Relaxed structures: In0.25Ga0.75As/In0.1875Al0.3125Ga0.5As on GaAs(001)

Each layer is strained to the substrate's lattice, and an alloy is one quasirandom cell.

A superlattice of the two layers (Al8As48Ga29In11), relaxed in r2SCAN:
96
Lattice="7.9917 0 0 0 7.9917 0 0 0 35.0389" pbc="T T T"
Ga 4.04 3.996 0.736
Ga 7.937 3.993 0.683
Ga 4.054 7.991 0.697
In 7.941 7.984 0.684
As 1.979 3.994 2.022
As 2.094 7.989 2.094
As 6.001 3.987 2.219
As 5.909 0.005 2.291
In 2.005 2.015 3.679
Ga 5.98 2.01 3.703
In 2.006 5.972 3.678
Ga 5.98 5.977 3.664
As 4.079 2.006 5.227
As 7.903 1.995 5.21
As 4.101 5.979 5.193
As 7.883 5.992 5.176
Ga 4.043 4.009 6.607
Ga 7.939 4.01 6.606
Ga 4.044 7.972 6.608
Ga 7.941 7.972 6.606
As 2.006 4.079 7.943
As 1.996 7.901 7.958
As 5.994 -0.001 8.088
As 5.979 3.994 8.074
In 2.016 2.004 9.491
Ga 5.98 2.007 9.49
Ga 2.016 5.98 9.47
Ga 5.985 5.983 9.483
As 7.984 5.911 10.864
As 4.015 6.003 10.933
As 4.106 1.981 11.028
As 7.885 2.083 10.961
Ga 4.044 4.014 12.373
Ga 7.93 4.021 12.407
Ga 4.059 7.966 12.427
In 7.934 7.966 12.438
As 2.008 4 13.694
As 2.101 7.989 13.829
As 5.962 4.022 13.909
As 5.898 7.973 14.044
In 2.036 2.044 15.381
Ga 5.947 2.04 15.385
In 2.038 5.949 15.388
Ga 5.947 5.957 15.425
As 7.893 2.099 16.843
As 7.902 5.893 16.857
As 4.088 2.008 16.971
As 4.082 5.989 16.987
Al 4.039 0.005 18.39
In 7.959 0.003 18.363
Ga 4.038 3.996 18.381
Al 7.952 3.993 18.361
As 2.005 4.011 19.741
As 5.988 3.997 19.837
As 5.908 0.001 19.941
As 2.092 7.987 19.852
Ga 2.029 2.038 21.197
Al 2.025 5.965 21.234
Ga 5.963 2.031 21.29
Ga 5.96 5.963 21.298
As 0.033 2.083 22.594
As 0.016 5.901 22.626
As 3.96 2.014 22.697
As 3.974 5.986 22.731
In 0.034 0.012 24.136
Ga 3.971 0.021 24.135
Ga 0.028 3.975 24.118
Ga 3.973 3.983 24.13
As 5.988 3.913 25.491
As 5.902 0.099 25.598
As 2.011 3.996 25.587
As 2.099 7.988 25.702
Al 2.024 2.029 27.05
Ga 5.95 2.041 27.049
Al 2.035 5.96 27.059
In 5.958 5.968 27.066
As 7.989 2.092 28.414
As 3.983 2.01 28.529
As 0.105 5.898 28.514
As 3.892 5.994 28.628
In 0.027 0.027 29.99
Al 3.973 0.027 29.999
Al 0.022 3.969 29.972
Ga 3.972 3.977 29.984
As 2.006 3.977 31.431
As 5.983 3.992 31.358
As 5.901 0.002 31.477
As 2.099 0.019 31.553
Ga 5.96 2.036 32.828
Ga 5.956 5.954 32.827
Ga 2.037 2.038 32.92
Al 2.032 5.958 32.883
As 7.958 2.087 34.216
As 7.964 5.895 34.201
As 4.039 2.02 34.34
As 4.025 5.971 34.328
